Relaxed surfaces of TiNb4Mo3 (R-3m)

Miller indices refer to the conventional cell with roughly a = 4.6 Å, c = 22.4 Å. A slab's termination, or an adsorbate's site, needn't be the most stable one. Unless it was free, the lattice is the bulk crystal's, which may come from another functional.

A (01-18) slab (15 Mo, 20 Nb and 5 Ti atoms), relaxed in r2SCAN:
40
Lattice="4.4949 0 0 0 12.9229 0 0 0 24.2429" pbc="T T F"
Nb 2.247 2.291 7.481
Ti 0 7.157 7.539
Nb 0 10.356 7.491
Mo 0 0.762 7.635
Nb 0 4.066 7.634
Mo 2.247 5.555 7.578
Mo 2.247 8.879 7.646
Nb 2.247 12.1 7.551
Nb 2.247 7.174 9.74
Mo 0 2.381 9.777
Ti 2.247 3.994 9.787
Mo 0 5.649 9.828
Nb 0 8.885 9.83
Mo 2.247 10.487 9.819
Nb 0 12.062 9.771
Nb 2.247 0.854 9.89
Nb 0 3.984 12.04
Ti 0 0.831 12.121
Mo 2.247 2.478 12.146
Mo 0 7.293 12.121
Nb 2.247 8.873 12.092
Mo 2.247 12.108 12.097
Nb 2.247 5.713 12.151
Nb 0 10.602 12.203
Nb 2.247 0.809 14.353
Mo 2.247 4.098 14.424
Nb 0 5.7 14.412
Mo 0 8.937 14.415
Nb 0 2.524 14.471
Nb 2.247 7.412 14.502
Ti 2.247 10.591 14.456
Mo 0 12.204 14.466
Mo 0 0.901 16.608
Mo 2.247 5.706 16.596
Nb 0 10.519 16.609
Nb 2.247 2.485 16.692
Ti 0 7.428 16.703
Mo 2.247 9.031 16.665
Nb 0 4.23 16.752
Nb 2.247 12.295 16.762

A (12-38) slab (24 Mo, 32 Nb and 8 Ti atoms), relaxed in r2SCAN:
64
Lattice="9.2837 0 0 -4.3525 11.0671 0 0 0 24.0623" pbc="T T F"
Nb 0.355 2.749 7.516
Nb 4.999 5.484 7.529
Ti 4.87 0.017 7.598
Mo 0.518 8.335 7.64
Nb 5.254 8.322 7.626
Mo 0.397 0.214 7.655
Mo 5.166 2.941 7.675
Nb 0.679 5.674 7.664
Mo 2.645 1.063 8.746
Nb 7.386 1.112 8.698
Nb -1.843 6.557 8.661
Nb 2.814 9.3 8.7
Ti 2.769 3.809 8.753
Mo 7.449 3.825 8.776
Mo 2.908 6.592 8.818
Nb -1.63 9.375 8.784
Nb 5.011 1.979 9.998
Mo 0.498 4.772 10.037
Mo 5.245 7.519 10.049
Nb -4.026 10.292 9.99
Nb 0.535 2.033 10.117
Nb 5.206 4.764 10.097
Ti 0.568 7.517 10.051
Mo 0.696 10.292 10.052
Ti 2.754 0.161 11.385
Mo 7.392 0.173 11.358
Mo 2.863 2.945 11.402
Nb 7.431 2.903 11.386
Nb -1.647 5.728 11.432
Nb 2.808 5.652 11.375
Mo -1.702 8.441 11.364
Nb 3.008 8.486 11.412
Nb 5.256 6.63 12.65
Nb 0.628 9.388 12.63
Mo 0.471 1.104 12.661
Nb 5.187 1.147 12.676
Ti 0.58 3.889 12.678
Mo 5.225 3.876 12.705
Mo 0.683 6.675 12.698
Nb 5.457 9.464 12.687
Nb 2.799 2.016 13.946
Mo -1.715 4.825 14.011
Ti -1.587 7.599 14.012
Mo 3.02 7.598 14.014
Mo -1.517 10.345 14.025
Nb 3.059 10.352 13.965
Nb 7.606 2.07 14.065
Nb 3.007 4.824 14.073
Mo 5.357 8.524 15.245
Ti 0.564 0.24 15.31
Mo 5.168 0.225 15.286
Mo 0.688 2.986 15.317
Nb 0.611 5.741 15.279
Nb 5.232 2.937 15.364
Nb 5.451 5.817 15.363
Nb 0.824 8.559 15.401
Mo 7.451 1.108 16.387
Mo 2.936 3.835 16.408
Mo -1.537 6.781 16.422
Nb 3.011 6.795 16.436
Nb -1.698 9.443 16.398
Nb 2.978 1.301 16.546
Ti -1.537 4.033 16.465
Nb 3.266 9.632 16.533

A (10-17) slab (30 Mo, 40 Nb and 10 Ti atoms), relaxed in r2SCAN:
80
Lattice="8.9897 0 0 -2.2474 11.9057 0 0 0 27.3634" pbc="T T F"
Mo -0.001 7.331 7.702
Mo 2.241 11.821 8.003
Mo 6.747 11.809 8.001
Nb 2.236 4.982 8.271
Nb 6.76 4.971 8.273
Nb 0.001 9.929 8.38
Nb 4.488 10.11 8.417
Ti 0.018 2.879 8.702
Ti 4.479 2.912 8.749
Nb 2.205 7.773 8.857
Nb 6.778 7.774 8.858
Nb 2.243 0.653 9.192
Nb 6.745 0.71 9.223
Mo 4.496 5.471 9.581
Mo -0.002 5.568 9.582
Mo 2.25 10.334 9.973
Mo 6.734 10.329 9.973
Mo 2.234 3.29 10.219
Mo 6.756 3.29 10.219
Nb 4.492 8.081 10.566
Nb 0 8.094 10.657
Nb 0.01 1.053 10.855
Nb 4.483 1.058 10.859
Ti 2.268 5.946 11.126
Ti 6.721 5.948 11.127
Nb -0.003 10.805 11.474
Nb 4.494 10.804 11.47
Nb 0.003 3.786 11.717
Nb 4.492 3.778 11.719
Mo 2.253 8.562 12.083
Mo 6.735 8.558 12.084
Mo 2.241 1.493 12.439
Mo 6.747 1.496 12.45
Mo 0.004 6.297 12.773
Mo 4.493 6.303 12.753
Nb 2.241 11.096 13.154
Nb 6.747 11.095 13.157
Nb 2.246 4.074 13.411
Nb 6.745 4.072 13.402
Ti 0 8.942 13.707
Ti 4.495 8.93 13.656
Nb -0.003 1.894 13.962
Nb 4.496 1.893 13.952
Nb 2.253 6.776 14.209
Nb 6.738 6.777 14.206
Mo 0.002 11.569 14.61
Mo 4.491 11.575 14.59
Mo -0.005 4.47 14.913
Mo 4.501 4.473 14.924
Mo 2.241 9.31 15.28
Mo 6.75 9.314 15.28
Nb 2.25 2.189 15.644
Nb 6.74 2.181 15.646
Nb 0.001 7.069 15.893
Nb 4.498 7.067 15.889
Ti 0.021 0.018 16.237
Ti 4.474 0.02 16.237
Nb 2.26 4.909 16.504
Nb 6.732 4.913 16.509
Nb 4.495 9.778 16.706
Nb 0.003 9.791 16.797
Mo -0.014 2.676 17.145
Mo 4.508 2.676 17.144
Mo 2.245 7.538 17.39
Mo 6.751 7.543 17.39
Mo 6.744 0.399 17.781
Mo 2.247 0.496 17.783
Nb -0.003 5.256 18.141
Nb 4.499 5.313 18.171
Nb 2.289 10.099 18.507
Nb 6.707 10.098 18.505
Ti 2.263 3.054 18.614
Ti 6.724 3.088 18.662
Nb 0.006 7.762 18.946
Nb 4.494 7.943 18.983
Nb -0.018 0.995 19.09
Nb 4.506 0.984 19.093
Mo 2.254 6.051 19.36
Mo 6.738 6.063 19.362
Mo 4.496 10.541 19.661

A (11-29) slab (42 Mo, 56 Nb and 14 Ti atoms), relaxed in r2SCAN:
112
Lattice="10.3146 0 0 1.9588 15.4469 0 0 0 26.6141" pbc="T T F"
Ti 10.25 0.074 7.607
Nb 5.165 11.073 7.848
Nb 4.162 3.336 7.856
Nb 8.411 6.737 8.098
Nb 9.384 14.463 8.085
Mo 1.164 2.437 8.294
Mo 2.257 10.151 8.315
Mo 5.21 5.775 8.442
Mo 6.22 13.524 8.428
Mo 8.381 1.427 8.491
Nb 2.088 4.875 8.62
Mo 9.293 9.105 8.579
Nb 3.081 12.613 8.631
Nb 5.214 0.577 8.814
Nb 6.23 8.306 8.82
Ti 9.381 3.979 9.085
Ti 10.335 11.643 9.073
Nb 3.219 7.378 9.234
Nb 4.188 15.179 9.262
Nb 6.411 3.055 9.494
Nb 7.358 10.783 9.524
Mo 10.451 6.444 9.732
Mo 11.429 14.216 9.735
Mo 3.276 2.216 9.983
Mo 4.246 9.929 9.957
Mo 7.338 5.61 10.098
Mo 8.291 13.338 10.088
Nb 10.405 1.299 10.331
Nb 11.385 8.982 10.25
Nb 5.218 12.439 10.533
Nb 4.24 4.706 10.551
Ti 7.379 0.366 10.763
Ti 8.366 8.085 10.753
Nb 1.223 3.787 11.042
Nb 2.194 11.488 11.009
Nb 5.387 7.166 11.258
Nb 6.359 14.893 11.26
Mo 8.455 2.846 11.416
Mo 9.426 10.563 11.38
Mo 2.245 6.241 11.616
Mo 3.21 13.98 11.634
Mo 5.341 1.91 11.798
Mo 6.309 9.637 11.811
Nb 9.396 5.318 11.984
Nb 10.358 13.047 11.954
Nb 2.252 1.007 12.246
Nb 3.221 8.718 12.222
Ti 6.4 4.394 12.46
Ti 7.371 12.139 12.468
Nb 9.574 0.092 12.715
Nb 10.555 7.799 12.682
Nb 3.424 3.486 12.997
Nb 4.398 11.209 12.974
Mo 7.471 6.882 13.125
Mo 8.455 14.611 13.114
Mo 10.58 2.584 13.335
Mo 11.549 10.305 13.279
Mo 4.343 6.007 13.489
Mo 5.318 13.725 13.5
Nb 7.417 1.68 13.64
Nb 8.391 9.403 13.617
Nb 1.26 5.09 13.932
Nb 2.241 12.797 13.899
Ti 4.444 0.75 14.146
Ti 5.415 8.496 14.154
Nb 8.594 4.171 14.392
Nb 9.563 11.882 14.368
Nb 2.419 7.572 14.63
Nb 3.416 15.289 14.66
Mo 5.505 3.252 14.803
Mo 6.473 10.979 14.816
Mo 9.57 6.648 14.998
Mo 10.563 14.356 14.98
Mo 2.389 2.326 15.234
Mo 3.36 10.044 15.198
Nb 6.428 5.723 15.356
Nb 7.414 13.443 15.354
Nb 9.621 1.401 15.605
Nb 10.592 9.103 15.572
Ti 3.449 4.804 15.861
Ti 4.436 12.523 15.851
Nb 6.596 0.451 16.081
Nb 7.575 8.184 16.063
Nb 11.724 11.591 16.283
Nb 10.744 3.908 16.364
Mo 4.477 7.279 16.516
Mo 5.482 14.998 16.526
Mo 8.539 10.673 16.631
Mo 7.569 2.96 16.657
Mo 1.363 6.445 16.882
Mo 2.345 14.121 16.879
Nb 4.457 2.106 17.09
Nb 5.403 9.835 17.121
Nb 8.596 5.511 17.38
Nb 9.585 13.157 17.352
Ti 1.48 1.246 17.541
Ti 2.434 8.91 17.529
Nb 5.585 4.583 17.794
Nb 6.601 12.312 17.8
Nb 8.734 0.276 17.984
Mo 2.522 3.784 18.036
Nb 9.726 8.015 17.994
Mo 3.434 11.463 18.123
Mo 6.604 7.114 18.172
Mo 7.554 14.812 18.186
Mo 9.558 2.738 18.299
Mo 10.651 10.452 18.32
Nb 3.404 6.152 18.516
Nb 4.389 13.873 18.529
Nb 6.65 1.816 18.766
Nb 7.653 9.553 18.758
Ti 11.88 12.815 19.007

A (11-26) slab (18 Mo, 24 Nb and 6 Ti atoms), relaxed in r2SCAN:
48
Lattice="7.7853 0 0 2.5951 8.9136 0 0 0 26.3062" pbc="T T F"
Nb 7.813 5.252 7.65
Nb 3.995 1.435 8.041
Mo 5.374 5.826 7.995
Ti 2.724 6.633 8.408
Mo 1.416 2.29 8.471
Nb 6.559 3.037 8.741
Mo 7.858 7.563 8.871
Nb 5.248 8.254 9.232
Nb 3.973 3.965 9.294
Nb 7.818 0.313 9.7
Mo 9.095 4.699 9.749
Mo 5.206 1.094 10.241
Ti 6.504 5.526 10.286
Nb 2.612 1.867 10.679
Mo 3.927 6.408 10.727
Nb 9.131 7.118 11.149
Nb 7.801 2.816 11.253
Mo 5.219 3.525 11.677
Nb 6.514 8.046 11.741
Ti 2.619 4.38 12.211
Mo 3.908 8.841 12.181
Nb 6.508 0.702 12.655
Mo 7.798 5.253 12.711
Nb 5.183 5.94 13.103
Nb 3.899 1.688 13.203
Mo 1.285 2.374 13.595
Nb 2.575 6.925 13.651
Ti 6.464 3.248 14.095
Mo 7.77 7.7 14.126
Mo 3.863 4.102 14.629
Nb 5.164 8.495 14.566
Nb 9.067 4.811 15.053
Nb 7.737 0.509 15.157
Mo 5.156 1.22 15.579
Nb 6.471 5.76 15.627
Ti 2.579 2.101 16.021
Mo 3.877 6.533 16.065
Mo 7.773 2.928 16.558
Nb 9.05 7.315 16.606
Nb 5.11 3.662 17.012
Nb 6.43 8.287 17.074
Mo 1.224 0.065 17.435
Nb 2.524 4.59 17.565
Mo 7.666 5.338 17.835
Ti 6.359 0.995 17.899
Mo 3.709 1.802 18.312
Nb 5.087 6.192 18.265
Nb 1.27 2.376 18.656

A (1 2 -3 14) slab (30 Mo, 40 Nb and 10 Ti atoms), relaxed in r2SCAN:
80
Lattice="10.3146 0 0 0 11.8923 0 0 0 25.6033" pbc="T T F"
Nb 4.466 0.042 7.668
Mo 5.303 2.556 7.827
Nb 0.229 8.483 7.842
Ti 6.288 5.086 8.005
Mo 1.295 11.059 8.124
Nb 2.29 1.668 8.19
Mo 7.569 7.652 8.387
Nb 8.484 10.12 8.394
Nb 3.446 4.22 8.516
Nb 9.634 0.814 8.703
Mo 4.451 6.693 8.726
Mo 0.361 3.329 9.04
Ti 5.473 9.281 8.96
Nb 1.318 5.895 9.153
Mo 6.519 11.871 9.283
Nb 7.435 2.53 9.417
Nb 2.504 8.412 9.495
Nb 8.657 5.081 9.697
Mo 3.421 11.054 9.782
Ti 4.454 1.727 10.11
Mo 9.674 7.648 10.083
Nb 0.328 10.208 10.316
Mo 5.55 4.243 10.389
Nb 6.489 6.792 10.561
Nb 1.46 0.869 10.71
Mo 2.396 3.405 10.889
Nb 7.612 9.353 10.916
Mo 8.628 -0.001 11.16
Ti 3.463 5.937 11.153
Nb 9.625 2.55 11.378
Mo 4.543 8.471 11.436
Nb 0.48 5.083 11.745
Nb 5.469 11.009 11.669
Mo 1.427 7.609 11.927
Nb 6.631 1.684 12.008
Mo 7.644 4.234 12.227
Ti 2.484 10.153 12.236
Nb 8.641 6.768 12.483
Mo 3.561 0.842 12.562
Nb 4.476 3.411 12.742
Nb 9.819 9.331 12.861
Mo 0.419 0.007 13.042
Nb 5.653 5.974 13.12
Ti 1.495 2.588 13.367
Mo 6.651 8.508 13.377
Nb 7.663 11.057 13.595
Mo 2.553 5.133 13.676
Nb 8.825 1.733 13.934
Nb 3.5 7.658 13.859
Mo 9.751 4.27 14.167
Nb 4.669 10.192 14.226
Mo 5.666 0.85 14.444
Ti 0.517 6.805 14.45
Nb 6.682 3.389 14.688
Mo 1.584 9.336 14.715
Nb 2.52 11.873 14.894
Nb 7.805 5.95 15.042
Mo 8.744 8.499 15.214
Nb 3.652 2.534 15.287
Mo 4.62 5.094 15.521
Ti 9.841 11.014 15.493
Mo 0.559 1.688 15.821
Nb 5.637 7.661 15.906
Nb 1.475 4.33 16.108
Nb 6.859 10.212 16.186
Mo 7.775 0.871 16.32
Nb 2.662 6.847 16.45
Ti 8.821 3.46 16.643
Mo 3.618 9.412 16.564
Nb 4.66 0.035 16.901
Mo 9.843 6.049 16.878
Nb 0.534 8.522 17.087
Nb 5.81 2.622 17.209
Mo 6.725 5.09 17.217
Nb 1.69 11.073 17.413
Mo 2.684 1.683 17.48
Ti 8.006 7.656 17.598
Nb 3.751 4.259 17.761
Mo 8.991 10.186 17.777
Nb 9.828 0.808 17.935

A (11-29) slab (21 Mo, 28 Nb and 7 Ti atoms), relaxed in r2SCAN with the first 22 atoms held:
56
Lattice="7.7853 0 0 -1.2976 10.2326 0 0 0 26.3701" pbc="T T F"
Nb 3.893 0.728 11.015
Nb 0 4.431 11.271
Mo 3.893 8.027 11.433
Mo 1.298 1.414 11.616
Mo 5.19 5.035 11.8
Nb 1.298 8.63 11.962
Nb 6.488 2.101 12.218
Ti 2.595 5.79 12.462
Nb 6.488 9.48 12.706
Nb 3.893 2.95 12.962
Mo 0 6.546 13.124
Mo 3.893 10.166 13.307
Mo 1.298 3.554 13.49
Nb 5.19 7.149 13.652
Nb 2.595 0.62 13.908
Ti 6.488 4.309 14.152
Nb 2.595 7.999 14.396
Nb 0 1.469 14.652
Mo 3.893 5.065 14.814
Mo 0 8.685 14.998
Mo 5.19 2.073 15.181
Nb 1.298 5.669 15.343
Ti 6.418 10.149 7.593
Nb 3.952 3.71 7.852
Nb 0.029 7.466 8.086
Mo 5.219 0.82 8.265
Mo 1.395 4.466 8.442
Mo 5.308 8.12 8.483
Nb 2.66 1.439 8.618
Nb 6.556 5.095 8.825
Ti 2.676 8.788 9.064
Nb 0.009 2.242 9.245
Nb 3.948 5.966 9.499
Mo 0.017 9.54 9.731
Mo 5.171 2.96 9.954
Mo 1.294 6.545 10.097
Nb 5.19 10.151 10.312
Nb 2.577 3.601 10.536
Ti 6.481 7.259 10.767
Nb 5.206 9.382 15.595
Ti 2.61 2.835 15.849
Nb 6.513 6.5 16.079
Nb 2.582 10.183 16.338
Mo 0.029 3.544 16.516
Mo 3.911 7.149 16.656
Mo 1.24 0.567 16.882
Nb 5.158 4.16 17.088
Nb 1.277 7.851 17.363
Ti 6.416 1.319 17.512
Nb 2.563 4.983 17.789
Mo 3.754 2.038 18.01
Nb 6.405 8.652 18.001
Mo -0.061 5.681 18.184
Mo 3.896 9.209 18.289
Nb 1.281 2.619 18.513
Nb 5.176 6.392 18.771

A (1 1 -2 12) slab (24 Mo, 32 Nb and 8 Ti atoms), relaxed in r2SCAN:
64
Lattice="7.7853 0 0 2.5951 11.8348 0 0 0 26.4094" pbc="T T F"
Nb 6.506 8.658 7.62
Mo 7.706 5.96 7.711
Nb 5.22 6.312 8.135
Ti 6.426 3.362 8.229
Mo 3.921 9.278 8.303
Nb 7.781 0.516 8.361
Mo 5.315 1.06 8.845
Nb 2.571 6.983 8.829
Nb 9.112 9.872 8.753
Mo 3.971 4.061 8.924
Ti 2.694 1.663 9.488
Nb 1.34 4.573 9.452
Mo 7.759 7.596 9.644
Nb 6.511 10.623 9.559
Mo 3.868 11.117 10.21
Mo 7.802 2.29 10.295
Nb 5.145 8.151 10.283
Nb 6.5 5.228 10.36
Nb 5.195 2.802 10.957
Ti 9.09 11.732 10.982
Mo 3.884 5.839 11.054
Nb 2.573 8.859 11.107
Mo 3.895 0.558 11.711
Nb 2.602 3.532 11.742
Nb 9.104 6.408 11.741
Mo 7.802 9.389 11.723
Nb 1.323 1.085 12.356
Mo 7.807 4.112 12.5
Ti 5.196 10.027 12.463
Nb 6.486 7.147 12.606
Nb 6.493 1.797 13.223
Nb 5.185 4.686 13.186
Mo 3.883 7.653 13.2
Mo 2.605 10.665 13.209
Nb 7.788 11.171 13.804
Mo 3.871 2.371 13.909
Ti 9.077 8.291 13.947
Nb 2.57 5.398 14.053
Nb 2.574 0.075 14.668
Nb 1.291 2.951 14.667
Mo 7.783 5.925 14.698
Mo 6.471 8.929 14.686
Nb 3.915 9.459 15.303
Mo 7.794 0.644 15.355
Ti 5.183 6.586 15.427
Nb 6.483 3.681 15.452
Nb 5.178 1.256 16.05
Mo 3.876 4.193 16.114
Nb 9.128 10.167 16.127
Mo 2.62 7.201 16.2
Mo 6.514 10.722 16.766
Ti 1.199 4.82 16.922
Nb 7.762 7.695 16.85
Nb 2.552 1.91 16.958
Mo 7.707 2.422 17.486
Mo 6.363 5.423 17.564
Nb 3.916 11.335 17.581
Nb 5.161 8.445 17.657
Nb 3.897 5.967 18.049
Mo 2.566 9.04 18.107
Ti 5.252 3.121 18.181
Nb 6.458 0.171 18.275
Mo 3.972 0.523 18.698
Nb 7.767 9.66 18.789

A (1 1 -2 15) slab (27 Mo, 36 Nb and 9 Ti atoms), relaxed in r2SCAN with the first 26 atoms held:
72
Lattice="7.7853 0 0 -1.2976 13.6206 0 0 0 26.0169" pbc="T T F"
Mo 3.893 6.278 11.007
Mo 3.893 0.962 11.2
Mo 2.595 9.267 11.394
Nb 2.595 3.97 11.615
Nb 1.298 12.213 11.717
Ti 1.298 6.846 11.835
Nb 1.298 1.478 11.953
Nb 0 9.721 12.056
Mo 0 4.424 12.277
Mo 6.488 12.729 12.47
Mo 6.488 7.413 12.664
Nb 6.488 2.116 12.885
Nb 5.19 10.359 12.987
Ti 5.19 4.991 13.105
Nb 3.893 13.245 13.223
Nb 3.893 7.867 13.326
Mo 3.893 2.57 13.547
Mo 2.595 10.875 13.74
Mo 2.595 5.559 13.934
Nb 2.595 0.262 14.155
Nb 1.298 8.505 14.258
Ti 1.298 3.137 14.375
Nb 0 11.39 14.493
Nb 0 6.013 14.596
Mo 0 0.716 14.817
Mo 6.488 9.021 15.01
Mo -0.183 6.611 7.699
Mo -0.081 1.422 7.903
Nb 6.468 4.236 8.025
Nb 6.456 9.623 8.04
Nb 5.203 7.064 8.195
Ti 5.099 12.43 8.165
Nb 5.248 1.717 8.35
Mo 3.968 10.048 8.581
Mo 3.951 4.726 8.76
Mo 2.658 13.031 8.924
Nb 2.589 2.354 9.112
Nb 2.61 7.763 9.066
Nb 1.319 5.236 9.347
Ti 1.375 10.6 9.284
Nb 0.038 13.486 9.48
Mo -0.03 8.145 9.751
Mo -0.004 2.846 9.987
Mo 6.493 11.135 10.116
Nb 6.476 5.802 10.382
Nb 6.502 0.429 10.458
Ti 5.184 8.674 10.575
Nb 5.152 3.328 10.703
Nb 3.884 11.579 10.837
Mo 6.513 3.69 15.197
Nb 5.201 12.02 15.379
Nb 5.221 6.651 15.501
Ti 5.2 1.315 15.632
Nb 3.885 9.548 15.749
Nb 3.88 4.152 15.862
Mo 2.591 12.478 16.093
Mo 2.604 7.116 16.224
Mo 2.598 1.789 16.459
Nb 1.267 10.102 16.725
Nb 1.246 4.741 16.857
Ti -0.041 13.016 16.912
Nb 0 2.231 17.142
Nb 0.015 7.606 17.089
Mo 6.42 10.571 17.282
Mo 6.421 5.224 17.441
Mo 5.123 13.58 17.613
Nb 5.239 2.946 17.911
Nb 5.15 8.26 17.853
Nb 3.907 5.768 18.095
Ti 3.963 11.172 18.051
Nb 3.972 0.387 18.166
Mo 2.688 8.587 18.298
